Relaxed structures from a DFT study of these cases:
- the reaction O-H* + MoF6 → O-MoF5* + HF at a full inhibitor layer of bis(dimethylamino)dimethylsilane (bound by SiMe2(NMe2)2 + H* → SiC4H12N* + C2H7N; 2.1 per nm²), less one molecule per cell, on amorphous SiO2 with 4.1 OH per nm²
- the reaction MoF6 → MoF5* + F* at a full inhibitor layer of bis(dimethylamino)dimethylsilane (bound by SiMe2(NMe2)2 + H* → SiC4H12N* + C2H7N; 2.1 per nm²), less one molecule per cell, on amorphous SiO2 with 4.1 OH per nm²
- MoF6 adsorbed on a full inhibitor layer of bis(dimethylamino)dimethylsilane (bound by SiMe2(NMe2)2 + H* → SiC4H12N* + C2H7N; 2.1 per nm²), less one molecule per cell, on amorphous SiO2 with 4.1 OH per nm²
- the reaction O-[C4H12NSi]* + MoF6 → O-MoF5* + [C4H12NSi]F at a full inhibitor layer of bis(dimethylamino)dimethylsilane (bound by SiMe2(NMe2)2 + H* → SiC4H12N* + C2H7N; 2.1 per nm²), less one molecule per cell, on amorphous SiO2 with 4.1 OH per nm²
- the reaction O-H* + MoF6 → O-MoF5* + HF at a full inhibitor layer of bis(dimethylamino)dimethylsilane (bound by SiMe2(NMe2)2 + H* → SiC4H12N* + C2H7N; 2.1 per nm²) on amorphous SiO2 with 4.1 OH per nm²
- the reaction MoF6 → MoF5* + F* at a full inhibitor layer of bis(dimethylamino)dimethylsilane (bound by SiMe2(NMe2)2 + H* → SiC4H12N* + C2H7N; 2.1 per nm²) on amorphous SiO2 with 4.1 OH per nm²
- MoF6 adsorbed on a full inhibitor layer of bis(dimethylamino)dimethylsilane (bound by SiMe2(NMe2)2 + H* → SiC4H12N* + C2H7N; 2.1 per nm²) on amorphous SiO2 with 4.1 OH per nm²
- the reaction O-[C4H12NSi]* + MoF6 → O-MoF5* + [C4H12NSi]F at a full inhibitor layer of bis(dimethylamino)dimethylsilane (bound by SiMe2(NMe2)2 + H* → SiC4H12N* + C2H7N; 2.1 per nm²) on amorphous SiO2 with 4.1 OH per nm²

They can include metastable forms and reference structures, such as a clean host or a free molecule. Learned potentials proposed many of the starting structures, and made any amorphous part.

A slab (C8F6H34MoN2O60Si31), relaxed in r2SCAN+rVV10 with the first 34 atoms held:
142
Lattice="12.0481 0 0 -0.1842 12.0409 0 0 0 27.5" pbc="T T F"
H 6.495 8.504 6
H 1.397 2.37 6.221
H 5.891 4.253 6.189
H 11.44 11.547 6.235
O 0.269 11.591 6.618
O 0.771 2.226 6.933
O 8.161 3.645 7.092
H 10.633 4.226 7.212
Si 6.606 3.958 7.436
Si 6.571 8.685 7.449
Si 0.771 0.764 7.654
O 7.192 10.182 7.743
H 2.94 4.14 7.884
Si 9.444 3.98 8.027
O 5.941 2.668 8.148
O 7.549 7.546 8.092
O 5.076 8.57 8.086
O 2.237 0.405 8.21
O 6.488 5.182 8.481
O 9.145 0.083 8.704
O 11.695 0.874 8.784
O 9.067 5.368 8.81
O 3.884 10.753 8.875
O 9.703 2.679 8.951
Si 7.654 6.183 8.968
Si 7.948 10.878 9
Si 3.326 0.06 9.347
Si 10.2 1.178 9.301
Si 4.285 9.267 9.312
O 8.806 9.659 9.647
O 2.968 8.441 9.835
O 6.863 11.426 10.101
O 5.329 9.28 10.562
O 2.308 11.819 10.685
Si 3.026 4.295 9.329
O 3.03 5.89 9.461
O 4.473 1.162 9.66
Si 5.367 2.51 9.663
O 4.393 3.744 9.993
O 1.816 3.587 10.145
O 7.312 6.458 10.521
Si 2.853 7.02 10.57
O 6.56 2.615 10.771
O 10.341 1.08 10.9
Si 9.185 9.486 11.225
O 1.402 6.783 11.258
O 11.74 3.26 11.527
O 10.648 10.046 11.539
O 4.129 7.034 11.585
Si 1.31 3.306 11.66
O 9.01 7.97 11.731
Si 7.085 11.489 11.709
O 9.059 3.161 11.838
Si 10.484 2.328 11.919
Si 4.967 8.401 11.919
O 7.971 0.851 12.038
Si 7.598 2.414 11.996
Si 7.664 7.093 11.959
Si 2.003 0.279 12.143
O 8.134 10.34 12.11
O 1.963 1.916 12.216
O 0.317 11.812 12.373
O 6.405 7.969 12.516
O 1.703 4.574 12.625
Si 1.164 6.118 12.723
O 5.84 11.362 12.73
O 3.991 9.261 12.867
Si 11.395 10.626 12.854
O 7.967 5.969 13.056
O 11.701 6.114 13.319
O 2.745 11.607 13.267
O 10.762 1.83 13.409
O 0.204 9.358 13.382
O 7.047 2.775 13.47
H 9.286 3.859 13.589
O 1.931 7.181 13.699
O 10.347 11.285 13.924
Si 3.367 10.275 13.968
Si 1.135 8.463 14.363
H 7.972 10.37 14.405
Si 5.943 11.324 14.389
Si 10.305 0.761 14.544
O 9.263 4.216 14.488
Si 8.569 5.681 14.529
O 8.743 1.095 14.828
Si 7.345 1.93 14.863
Si 11.307 6.436 14.891
O 9.723 6.762 14.929
O 2.283 9.474 14.88
O 7.133 10.345 14.877
O 4.556 10.722 14.948
O 6.212 0.781 14.954
H 1.457 2.771 15.155
H 4.561 6.499 15.204
H 5.448 8.024 15.16
H 2.516 4.163 15.386
O 0.11 7.742 15.396
O 7.424 5.664 15.652
O 11.672 5.185 15.814
C 5.069 7.242 15.824
O 11.213 0.895 15.851
C 1.883 3.439 15.907
H 7.276 3.828 16.033
O 7.159 2.873 16.148
H 11.281 1.768 16.34
F -0.145 10.276 16.379
H 4.334 7.706 16.485
H 2.532 2.843 16.552
H 7.849 8.583 16.716
Si 0.531 4.294 16.841
Si 6.51 6.541 16.751
H 9.709 4.086 17.033
H 4.081 5.118 17.136
N 11.495 3.069 17.479
H 4.962 3.631 17.536
C 7.619 7.833 17.477
C 10.134 3.479 17.831
H 1.758 6.227 17.76
H 8.568 7.424 17.828
F 1.497 8.876 17.834
C 4.762 4.664 17.853
H 9.502 2.595 17.951
N 5.984 5.433 17.956
F 10.989 8.461 18.035
C 1.139 5.43 18.179
Mo 0.031 9.937 18.167
H 1.045 1.942 18.275
H 7.135 8.346 18.311
F 1.135 11.398 18.338
C 0.032 2.246 18.541
F 10.619 10.993 18.522
H 11.486 1.338 18.674
H 7.192 3.871 18.709
H 0.294 5.909 18.681
H 10.107 4.047 18.772
H 4.255 4.626 18.825
H 1.731 4.909 18.935
C 6.898 4.902 18.948
H 7.799 5.512 19.01
H 0.063 2.777 19.502
H 6.427 4.893 19.939
F 0.216 9.611 19.966

A slab (C8F6H34MoN2O60Si31, net moment 0.4 μB), relaxed in r2SCAN+rVV10 with the first 34 atoms held:
142
Lattice="12.0481 0 0 -0.1842 12.0409 0 0 0 27.5" pbc="T T F"
H 6.495 8.504 6
H 1.397 2.37 6.221
H 5.891 4.253 6.189
H 11.44 11.547 6.235
O 0.269 11.591 6.618
O 0.771 2.226 6.933
O 8.161 3.645 7.092
H 10.633 4.226 7.212
Si 6.606 3.958 7.436
Si 6.571 8.685 7.449
Si 0.771 0.764 7.654
O 7.192 10.182 7.743
H 2.94 4.14 7.884
Si 9.444 3.98 8.027
O 5.941 2.668 8.148
O 7.549 7.546 8.092
O 5.076 8.57 8.086
O 2.237 0.405 8.21
O 6.488 5.182 8.481
O 9.145 0.083 8.704
O 11.695 0.874 8.784
O 9.067 5.368 8.81
O 3.884 10.753 8.875
O 9.703 2.679 8.951
Si 7.654 6.183 8.968
Si 7.948 10.878 9
Si 3.326 0.06 9.347
Si 10.2 1.178 9.301
Si 4.285 9.267 9.312
O 8.806 9.659 9.647
O 2.968 8.441 9.835
O 6.863 11.426 10.101
O 5.329 9.28 10.562
O 2.308 11.819 10.685
Si 3.024 4.295 9.329
O 3.025 5.89 9.464
O 4.473 1.162 9.66
Si 5.367 2.511 9.663
O 4.392 3.744 9.993
O 1.815 3.585 10.144
O 7.315 6.457 10.522
Si 2.851 7.021 10.573
O 6.559 2.617 10.772
O 10.342 1.081 10.899
Si 9.189 9.487 11.224
O 1.4 6.784 11.263
O 11.741 3.262 11.531
O 10.654 10.043 11.531
O 4.129 7.034 11.585
Si 1.311 3.307 11.66
O 9.012 7.971 11.73
Si 7.088 11.489 11.709
O 9.06 3.163 11.837
Si 10.485 2.329 11.919
Si 4.967 8.401 11.919
O 7.971 0.853 12.036
Si 7.599 2.415 11.996
Si 7.667 7.094 11.96
Si 2.005 0.28 12.143
O 8.139 10.342 12.108
O 1.964 1.917 12.217
O 0.32 11.811 12.374
O 6.405 7.968 12.516
O 1.71 4.575 12.624
Si 1.17 6.118 12.73
O 5.844 11.36 12.731
Si 11.398 10.622 12.849
O 3.992 9.261 12.868
O 7.978 5.975 13.061
O 11.713 6.105 13.341
O 2.751 11.612 13.266
O 10.759 1.827 13.407
O 0.207 9.357 13.379
O 7.051 2.775 13.472
H 9.291 3.856 13.599
O 1.94 7.185 13.701
O 10.343 11.277 13.913
Si 3.369 10.278 13.968
Si 1.141 8.466 14.362
H 7.982 10.378 14.416
Si 5.947 11.322 14.389
Si 10.307 0.751 14.54
O 9.269 4.217 14.496
Si 8.583 5.686 14.532
O 8.745 1.089 14.827
Si 7.349 1.926 14.862
Si 11.322 6.436 14.914
O 9.735 6.761 14.943
O 2.28 9.485 14.882
O 7.137 10.343 14.877
O 4.561 10.718 14.948
O 6.213 0.78 14.955
H 1.447 2.765 15.119
H 5.377 7.969 15.124
H 4.535 6.421 15.193
H 2.514 4.149 15.367
O 0.121 7.751 15.4
O 7.431 5.672 15.653
O 11.22 0.877 15.841
O 11.691 5.196 15.847
C 5.025 7.185 15.8
C 1.882 3.419 15.88
H 7.298 3.823 16.028
O 7.161 2.871 16.147
H 11.287 1.753 16.331
H 2.532 2.809 16.51
H 4.282 7.638 16.461
Si 6.493 6.545 16.725
H 7.772 8.622 16.686
F 11.315 10.053 16.712
Si 0.542 4.262 16.844
H 9.727 4.092 17.051
H 4.092 5.071 17.159
N 11.497 3.033 17.456
C 7.547 7.877 17.453
H 5 3.602 17.569
C 10.148 3.462 17.831
H 1.773 6.169 17.824
H 8.497 7.496 17.83
H 9.501 2.587 17.94
C 4.789 4.636 17.873
N 6.003 5.417 17.945
F 1.258 8.818 17.882
F 10.904 7.778 17.969
H 1.018 1.829 18.204
C 1.183 5.336 18.218
H 7.032 8.389 18.268
Mo 11.643 9.421 18.395
C 0.027 2.178 18.5
H 11.449 1.294 18.64
H 7.233 3.885 18.709
H 10.141 4.013 18.783
H 0.354 5.768 18.783
H 4.3 4.606 18.854
H 1.812 4.779 18.915
C 6.94 4.92 18.93
F 9.989 10.03 18.923
F 0.351 11.027 18.885
H 7.839 5.537 18.955
H 0.106 2.699 19.464
H 6.489 4.932 19.93
F -0.099 8.78 20.092

A slab (C8F6H34MoN2O60Si31), relaxed in r2SCAN+rVV10 with the first 34 atoms held:
142
Lattice="12.0481 0 0 -0.1842 12.0409 0 0 0 27.5" pbc="T T F"
H 6.495 8.504 6
H 1.397 2.37 6.221
H 5.891 4.253 6.189
H 11.44 11.547 6.235
O 0.269 11.591 6.618
O 0.771 2.226 6.933
O 8.161 3.645 7.092
H 10.633 4.226 7.212
Si 6.606 3.958 7.436
Si 6.571 8.685 7.449
Si 0.771 0.764 7.654
O 7.192 10.182 7.743
H 2.94 4.14 7.884
Si 9.444 3.98 8.027
O 5.941 2.668 8.148
O 7.549 7.546 8.092
O 5.076 8.57 8.086
O 2.237 0.405 8.21
O 6.488 5.182 8.481
O 9.145 0.083 8.704
O 11.695 0.874 8.784
O 9.067 5.368 8.81
O 3.884 10.753 8.875
O 9.703 2.679 8.951
Si 7.654 6.183 8.968
Si 7.948 10.878 9
Si 3.326 0.06 9.347
Si 10.2 1.178 9.301
Si 4.285 9.267 9.312
O 8.806 9.659 9.647
O 2.968 8.441 9.835
O 6.863 11.426 10.101
O 5.329 9.28 10.562
O 2.308 11.819 10.685
Si 3.019 4.3 9.333
O 3.016 5.894 9.472
O 4.473 1.164 9.662
Si 5.365 2.513 9.662
O 4.388 3.745 9.992
O 1.811 3.602 10.163
O 7.312 6.462 10.519
Si 2.858 7.025 10.584
O 6.561 2.628 10.77
O 10.349 1.082 10.903
Si 9.205 9.474 11.213
O 1.418 6.796 11.299
O 10.691 10.013 11.471
O 11.749 3.259 11.565
O 4.142 7.035 11.587
Si 1.322 3.316 11.683
O 9.021 7.961 11.725
Si 7.104 11.468 11.717
Si 10.495 2.324 11.926
O 9.068 3.15 11.855
Si 4.969 8.409 11.924
O 7.965 0.851 12.03
Si 7.596 2.411 11.993
Si 7.664 7.101 11.958
Si 2.021 0.29 12.141
O 8.187 10.355 12.092
O 1.983 1.926 12.223
O 0.326 11.83 12.348
O 6.413 7.989 12.511
O 1.699 4.579 12.659
Si 1.169 6.126 12.761
Si 11.446 10.594 12.772
O 5.883 11.315 12.766
O 3.975 9.254 12.868
O 7.945 5.967 13.052
O 2.768 11.605 13.24
O 11.696 6.146 13.336
O 0.285 9.355 13.295
O 10.777 1.796 13.424
O 7.049 2.772 13.472
H 9.303 3.899 13.544
O 1.934 7.167 13.762
O 10.382 11.224 13.854
Si 3.371 10.286 13.97
Si 10.23 0.666 14.425
Si 1.143 8.483 14.362
Si 5.961 11.31 14.428
O 9.307 4.238 14.45
Si 8.565 5.68 14.519
O 8.708 1.015 14.771
Si 7.336 1.918 14.854
Si 11.276 6.513 14.893
O 9.685 6.798 14.914
O 2.278 9.498 14.893
O 7.154 10.353 14.926
O 4.567 10.7 14.945
O 6.199 0.783 14.972
H 4.625 6.607 15.069
H 5.656 8.039 15.106
O 0.045 7.851 15.373
H 7.895 10.671 15.451
H 2.27 3.729 15.571
O 7.435 5.604 15.655
C 5.165 7.288 15.731
H 0.936 2.594 15.783
O 11.025 0.757 15.881
O 11.664 5.305 15.862
F 2.272 0.126 15.992
H 7.367 3.803 16.05
O 7.279 2.841 16.157
H 1.578 11.418 16.216
C 1.573 3.312 16.304
H 4.438 7.812 16.357
H 4.187 4.824 16.556
F 0.05 10.602 16.602
F 9.405 10.841 16.648
Si 6.466 6.446 16.745
H 7.933 8.388 16.917
H 2.158 2.751 17.035
Si 0.533 4.65 17.047
H 5.048 3.419 17.204
H 9.715 4.678 17.22
H 2.302 6.38 17.205
C 4.698 4.432 17.435
Mo 10.859 11.784 17.411
C 7.576 7.638 17.628
N 5.788 5.308 17.826
C 1.518 6.001 17.865
C 10.01 4.172 18.137
H 0.859 6.834 18.12
H 8.457 7.153 18.053
F 0.404 0.606 18.215
H 9.494 3.204 18.177
N 11.439 3.988 18.178
H 3.961 4.357 18.244
F 9.871 0.823 18.345
H 7.053 8.162 18.43
H 6.942 3.844 18.837
H 1.998 5.657 18.784
F 10.75 10.525 18.753
C 6.48 4.826 19.006
H 9.663 4.762 18.997
H 0.938 3.169 19.33
H 7.256 5.528 19.31
C 11.909 3.338 19.372
H 11.421 2.363 19.501
H 5.777 4.722 19.842
H 11.685 3.933 20.27

A slab (C8F6H34MoN2O60Si31), relaxed in r2SCAN+rVV10 with the first 34 atoms held:
142
Lattice="12.0481 0 0 -0.1842 12.0409 0 0 0 27.5" pbc="T T F"
H 6.495 8.504 6
H 1.397 2.37 6.221
H 5.891 4.253 6.189
H 11.44 11.547 6.235
O 0.269 11.591 6.618
O 0.771 2.226 6.933
O 8.161 3.645 7.092
H 10.633 4.226 7.212
Si 6.606 3.958 7.436
Si 6.571 8.685 7.449
Si 0.771 0.764 7.654
O 7.192 10.182 7.743
H 2.94 4.14 7.884
Si 9.444 3.98 8.027
O 5.941 2.668 8.148
O 7.549 7.546 8.092
O 5.076 8.57 8.086
O 2.237 0.405 8.21
O 6.488 5.182 8.481
O 9.145 0.083 8.704
O 11.695 0.874 8.784
O 9.067 5.368 8.81
O 3.884 10.753 8.875
O 9.703 2.679 8.951
Si 7.654 6.183 8.968
Si 7.948 10.878 9
Si 3.326 0.06 9.347
Si 10.2 1.178 9.301
Si 4.285 9.267 9.312
O 8.806 9.659 9.647
O 2.968 8.441 9.835
O 6.863 11.426 10.101
O 5.329 9.28 10.562
O 2.308 11.819 10.685
Si 3.019 4.3 9.333
O 3.019 5.894 9.472
O 4.473 1.164 9.662
Si 5.366 2.513 9.662
O 4.387 3.745 9.992
O 1.81 3.605 10.164
O 7.31 6.463 10.519
Si 2.859 7.026 10.584
O 6.561 2.632 10.77
O 10.347 1.081 10.903
Si 9.207 9.475 11.212
O 1.419 6.795 11.297
O 10.695 10.01 11.469
O 11.747 3.256 11.564
O 4.141 7.036 11.589
Si 1.32 3.314 11.683
O 9.021 7.961 11.725
Si 7.105 11.468 11.718
Si 10.494 2.319 11.929
O 9.068 3.149 11.86
Si 4.968 8.412 11.925
O 7.962 0.853 12.027
Si 7.595 2.412 11.994
Si 7.663 7.104 11.956
Si 2.022 0.289 12.142
O 8.19 10.356 12.091
O 1.983 1.926 12.224
O 0.328 11.828 12.348
O 6.413 7.99 12.512
O 1.694 4.577 12.661
Si 1.166 6.125 12.757
Si 11.445 10.594 12.773
O 5.888 11.312 12.77
O 3.976 9.256 12.87
O 7.943 5.968 13.049
O 2.77 11.606 13.24
O 11.691 6.147 13.329
O 0.283 9.353 13.296
O 10.778 1.793 13.426
O 7.047 2.772 13.473
H 9.303 3.891 13.55
O 1.93 7.162 13.764
O 10.38 11.223 13.849
Si 3.372 10.288 13.974
Si 10.235 0.663 14.434
Si 1.143 8.484 14.362
Si 5.965 11.306 14.433
O 9.309 4.242 14.452
Si 8.562 5.681 14.514
O 8.707 1.013 14.761
Si 7.338 1.912 14.851
Si 11.273 6.518 14.883
O 9.682 6.797 14.916
O 2.283 9.49 14.892
O 7.153 10.349 14.937
O 4.569 10.698 14.948
O 6.197 0.782 14.974
H 4.628 6.613 15.032
H 5.648 8.051 15.101
O 0.046 7.847 15.373
H 7.907 10.66 15.452
H 2.243 3.659 15.583
O 7.433 5.606 15.652
C 5.155 7.289 15.71
H 0.881 2.559 15.809
O 11.027 0.764 15.88
O 11.663 5.304 15.852
F 2.26 0.121 15.977
H 7.365 3.802 16.034
O 7.285 2.841 16.153
H 1.5 11.469 16.235
C 1.534 3.27 16.32
H 4.418 7.8 16.333
H 4.181 4.813 16.501
F 0.075 10.615 16.613
F 9.389 10.833 16.618
Si 6.45 6.445 16.727
H 7.915 8.384 16.927
Si 0.531 4.649 17.028
H 2.1 2.707 17.064
H 5.041 3.407 17.15
H 9.71 4.668 17.178
H 2.289 6.367 17.195
C 4.682 4.417 17.384
Mo 10.839 11.781 17.415
C 7.545 7.635 17.632
N 5.762 5.295 17.795
C 1.514 5.986 17.865
H 9.5 3.178 18.121
C 9.989 4.161 18.099
H 0.857 6.818 18.127
H 8.419 7.151 18.073
F 0.376 0.624 18.247
N 11.418 4.014 18.185
H 3.936 4.332 18.184
F 9.83 0.836 18.332
H 7.008 8.161 18.424
H 6.911 3.825 18.802
H 2.007 5.638 18.774
F 10.723 10.519 18.755
H 9.609 4.733 18.957
C 6.444 4.804 18.977
H 7.214 5.506 19.295
H 0.91 3.214 19.357
C 11.879 3.364 19.382
H 11.401 2.383 19.491
H 5.734 4.688 19.805
H 11.623 3.955 20.272

A slab (C8F5H33MoN2O60Si31), relaxed in r2SCAN+rVV10 with the first 34 atoms held:
140
Lattice="12.0481 0 0 -0.1842 12.0409 0 0 0 27.5" pbc="T T F"
H 6.495 8.504 6
H 1.397 2.37 6.221
H 5.891 4.253 6.189
H 11.44 11.547 6.235
O 0.269 11.591 6.618
O 0.771 2.226 6.933
O 8.161 3.645 7.092
H 10.633 4.226 7.212
Si 6.606 3.958 7.436
Si 6.571 8.685 7.449
Si 0.771 0.764 7.654
O 7.192 10.182 7.743
H 2.94 4.14 7.884
Si 9.444 3.98 8.027
O 5.941 2.668 8.148
O 7.549 7.546 8.092
O 5.076 8.57 8.086
O 2.237 0.405 8.21
O 6.488 5.182 8.481
O 9.145 0.083 8.704
O 11.695 0.874 8.784
O 9.067 5.368 8.81
O 3.884 10.753 8.875
O 9.703 2.679 8.951
Si 7.654 6.183 8.968
Si 7.948 10.878 9
Si 3.326 0.06 9.347
Si 10.2 1.178 9.301
Si 4.285 9.267 9.312
O 8.806 9.659 9.647
O 2.968 8.441 9.835
O 6.863 11.426 10.101
O 5.329 9.28 10.562
O 2.308 11.819 10.685
Si 3.021 4.301 9.332
O 3.023 5.895 9.469
O 4.471 1.164 9.662
Si 5.364 2.513 9.661
O 4.388 3.745 9.991
O 1.812 3.602 10.158
O 7.31 6.46 10.52
Si 2.856 7.025 10.582
O 6.558 2.625 10.769
O 10.346 1.084 10.902
Si 9.198 9.472 11.215
O 1.413 6.794 11.286
O 11.743 3.266 11.547
O 10.684 10.009 11.477
O 4.136 7.037 11.59
Si 1.315 3.32 11.676
O 9.016 7.958 11.725
Si 7.102 11.472 11.718
O 9.061 3.158 11.841
Si 10.488 2.334 11.914
Si 4.969 8.408 11.922
O 7.967 0.854 12.03
Si 7.594 2.414 11.991
Si 7.662 7.096 11.96
Si 2.006 0.29 12.137
O 8.177 10.35 12.093
O 1.97 1.926 12.22
O 0.31 11.833 12.335
O 6.41 7.984 12.513
O 1.692 4.582 12.651
Si 1.158 6.13 12.749
Si 11.432 10.6 12.778
O 5.879 11.329 12.767
O 3.981 9.27 12.857
O 7.945 5.963 13.055
O 11.683 6.148 13.315
O 0.273 9.369 13.314
O 2.729 11.612 13.269
O 10.766 1.817 13.414
O 7.047 2.777 13.468
H 9.301 3.895 13.545
O 1.921 7.173 13.749
O 10.36 11.245 13.842
Si 3.362 10.279 13.965
Si 10.227 0.69 14.422
Si 1.135 8.485 14.369
Si 5.95 11.328 14.429
O 9.291 4.225 14.454
Si 8.56 5.673 14.524
O 8.704 1.026 14.778
Si 7.333 1.933 14.856
Si 11.279 6.495 14.882
O 9.688 6.78 14.919
O 2.291 9.48 14.889
O 4.546 10.73 14.941
O 6.19 0.801 14.97
O 7.128 10.365 14.952
H 5.629 8.021 15.138
H 4.597 6.59 15.177
O 0.043 7.831 15.373
H 7.904 10.698 15.415
H 2.366 3.795 15.461
H 1.059 2.62 15.665
O 7.428 5.606 15.658
O 11.06 0.789 15.848
O 11.685 5.269 15.821
C 5.163 7.286 15.8
H 7.353 3.817 16.059
O 7.262 2.854 16.158
C 1.687 3.345 16.19
F 0.064 10.578 16.315
H 4.462 7.825 16.442
H 4.209 4.847 16.741
F 9.481 10.865 16.674
Si 6.507 6.465 16.779
H 7.975 8.414 16.848
H 2.292 2.798 16.917
Si 0.605 4.631 16.978
H 2.298 6.438 17.08
H 9.793 4.514 17.212
Mo 11.041 11.721 17.309
H 5.111 3.452 17.354
C 4.771 4.467 17.593
C 7.654 7.675 17.586
C 1.566 6.013 17.772
N 5.881 5.349 17.909
F 0.669 0.523 17.978
H 8.556 7.199 17.977
N 11.575 3.894 18.113
C 10.143 4.079 18.147
H 0.884 6.813 18.07
H 9.636 3.118 18.287
F 10.175 0.721 18.422
H 4.083 4.401 18.445
H 7.168 8.211 18.404
F 11.065 10.411 18.607
H 2.107 5.681 18.66
H 7.08 3.89 18.877
H 9.842 4.734 18.977
C 6.639 4.881 19.055
H 1.14 3.122 19.208
C 0.061 3.264 19.294
H 7.441 5.578 19.298
H 11.654 2.277 19.448
H 5.988 4.802 19.934
H 11.911 3.859 20.197

A slab (C8F5H33MoN2O60Si31), relaxed in r2SCAN+rVV10 with the first 34 atoms held:
140
Lattice="12.0481 0 0 -0.1842 12.0409 0 0 0 27.5" pbc="T T F"
H 6.495 8.504 6
H 1.397 2.37 6.221
H 5.891 4.253 6.189
H 11.44 11.547 6.235
O 0.269 11.591 6.618
O 0.771 2.226 6.933
O 8.161 3.645 7.092
H 10.633 4.226 7.212
Si 6.606 3.958 7.436
Si 6.571 8.685 7.449
Si 0.771 0.764 7.654
O 7.192 10.182 7.743
H 2.94 4.14 7.884
Si 9.444 3.98 8.027
O 5.941 2.668 8.148
O 7.549 7.546 8.092
O 5.076 8.57 8.086
O 2.237 0.405 8.21
O 6.488 5.182 8.481
O 9.145 0.083 8.704
O 11.695 0.874 8.784
O 9.067 5.368 8.81
O 3.884 10.753 8.875
O 9.703 2.679 8.951
Si 7.654 6.183 8.968
Si 7.948 10.878 9
Si 3.326 0.06 9.347
Si 10.2 1.178 9.301
Si 4.285 9.267 9.312
O 8.806 9.659 9.647
O 2.968 8.441 9.835
O 6.863 11.426 10.101
O 5.329 9.28 10.562
O 2.308 11.819 10.685
Si 3.021 4.3 9.332
O 3.023 5.894 9.469
O 4.472 1.164 9.662
Si 5.364 2.513 9.661
O 4.388 3.745 9.992
O 1.812 3.602 10.159
O 7.309 6.46 10.52
Si 2.856 7.025 10.581
O 6.559 2.627 10.766
O 10.345 1.084 10.903
Si 9.2 9.473 11.214
O 1.412 6.792 11.284
O 10.686 10.007 11.477
O 11.742 3.264 11.551
O 4.136 7.036 11.59
Si 1.315 3.317 11.677
O 9.017 7.958 11.724
Si 7.103 11.471 11.718
O 9.061 3.156 11.848
Si 10.488 2.331 11.919
Si 4.969 8.407 11.921
O 7.964 0.854 12.03
Si 7.593 2.414 11.991
Si 7.662 7.098 11.958
Si 2.007 0.287 12.138
O 8.178 10.35 12.092
O 1.97 1.925 12.222
O 0.313 11.827 12.339
O 6.41 7.983 12.513
O 1.692 4.581 12.652
Si 1.159 6.129 12.747
Si 11.427 10.6 12.783
O 5.88 11.325 12.767
O 3.982 9.27 12.855
O 7.946 5.965 13.053
O 11.684 6.143 13.316
O 0.262 9.365 13.324
O 2.733 11.612 13.269
O 10.768 1.816 13.419
O 7.038 2.78 13.465
H 9.296 3.889 13.553
O 1.919 7.172 13.748
O 10.351 11.248 13.835
Si 3.365 10.279 13.964
Si 10.223 0.689 14.43
Si 1.133 8.485 14.372
Si 5.953 11.325 14.43
O 9.287 4.226 14.459
Si 8.557 5.676 14.523
O 8.699 1.04 14.773
Si 7.326 1.935 14.852
Si 11.279 6.493 14.879
O 9.69 6.779 14.921
O 2.294 9.476 14.886
O 7.137 10.368 14.944
O 4.549 10.727 14.942
O 6.186 0.8 14.969
H 4.611 6.606 15.127
H 5.631 8.046 15.13
O 0.052 7.817 15.38
H 7.895 10.684 15.448
H 2.339 3.757 15.465
H 1.03 2.586 15.676
O 7.426 5.614 15.656
O 11.678 5.261 15.821
C 5.159 7.297 15.772
O 11.047 0.786 15.855
H 7.335 3.823 16.046
O 7.249 2.861 16.153
C 1.66 3.312 16.197
F 0.04 10.553 16.266
H 4.442 7.821 16.408
F 9.431 10.855 16.628
H 4.197 4.857 16.684
Si 6.49 6.474 16.764
H 2.262 2.768 16.927
H 7.97 8.414 16.856
Si 0.587 4.61 16.971
H 9.776 4.389 17.1
H 2.274 6.402 17.154
H 5.088 3.46 17.309
Mo 11.013 11.676 17.295
C 4.744 4.474 17.546
C 7.628 7.68 17.59
C 1.526 5.968 17.823
N 5.845 5.357 17.885
F 0.645 0.465 17.995
C 10.094 3.961 18.048
H 8.519 7.201 18.002
N 11.532 3.869 18.103
H 0.838 6.764 18.116
H 9.643 2.968 18.151
F 10.15 0.67 18.435
H 4.04 4.405 18.384
H 7.128 8.223 18.395
F 11.021 10.329 18.555
H 2.046 5.619 18.717
H 7.035 3.899 18.866
H 9.71 4.582 18.87
C 6.583 4.885 19.041
H 1.083 3.144 19.247
C -0.003 3.234 19.289
H 7.374 5.587 19.306
H 11.623 2.228 19.4
H 5.916 4.795 19.907
H 11.777 3.803 20.191
